Relaxed point defects in PtZn2Ta4 (P6/mmm)

Each is one defect in a periodic cell, named by the atoms that it adds and removes. Nearby atoms may have rearranged, and its site needn't be the most stable one. Unless it was free, the lattice is the bulk crystal's, which may come from another functional.

One Zn vacancy (Pt9Ta36Zn17), relaxed in r2SCAN:
62
Lattice="8.7592 0 -5.1126 -4.3796 7.5857 -5.1126 4.3796 7.5857 5.1126" pbc="T T T"
Ta 4.38 7.632 -8.88
Ta 5.842 5.069 -7.685
Ta 1.464 7.588 -7.673
Ta 5.854 10.124 -7.664
Ta 4.384 7.575 -6.457
Zn 6.655 1.276 -5.117
Pt 2.197 3.795 -5.119
Pt 6.661 3.764 -5.103
Zn 4.411 5.068 -5.114
Zn 2.222 6.339 -5.117
Zn 6.546 6.327 -5.109
Zn -2.225 6.352 -5.117
Pt -0.008 7.591 -5.112
Zn 2.221 8.832 -5.108
Zn 6.541 8.832 -5.106
Zn 4.38 10.079 -5.119
Pt 6.571 11.384 -5.099
Ta 4.378 2.515 -3.798
Ta 8.763 5.02 -3.801
Ta -0.001 5.059 -3.797
Ta 4.38 7.576 -3.772
Ta -0.009 10.107 -3.797
Ta 8.771 10.122 -3.796
Ta 4.376 12.644 -3.797
Ta 1.473 2.536 -2.554
Ta 7.286 2.536 -2.559
Ta 2.923 5.055 -2.583
Ta -1.464 7.588 -2.557
Ta 1.461 7.581 -2.556
Ta 7.298 7.581 -2.557
Ta 10.224 7.588 -2.556
Ta 2.916 10.111 -2.557
Ta 5.843 10.111 -2.556
Ta 1.45 12.646 -2.562
Ta 7.31 12.646 -2.551
Ta 5.836 5.055 -2.529
Ta 4.381 2.515 -1.315
Ta -0.004 5.02 -1.312
Ta 8.76 5.059 -1.316
Ta 4.379 7.576 -1.341
Ta -0.012 10.122 -1.316
Ta 8.768 10.107 -1.316
Ta 4.383 12.644 -1.316
Zn 2.104 1.276 0.005
Pt 2.098 3.764 -0.009
Pt 6.563 3.795 0.006
Zn 4.348 5.068 0.001
Zn 2.213 6.327 -0.004
Zn 6.537 6.339 0.004
Zn 10.984 6.352 0.004
Pt 0 7.581 0
Pt 8.768 7.591 -0.001
Zn 2.219 8.832 -0.007
Zn 6.539 8.832 -0.004
Zn 4.379 10.079 0.006
Pt 2.188 11.384 -0.014
Zn 0 12.699 0
Ta 4.375 7.575 1.345
Ta 2.917 5.069 2.573
Ta 7.295 7.588 2.56
Ta 2.905 10.124 2.552
Ta 4.379 7.632 3.767
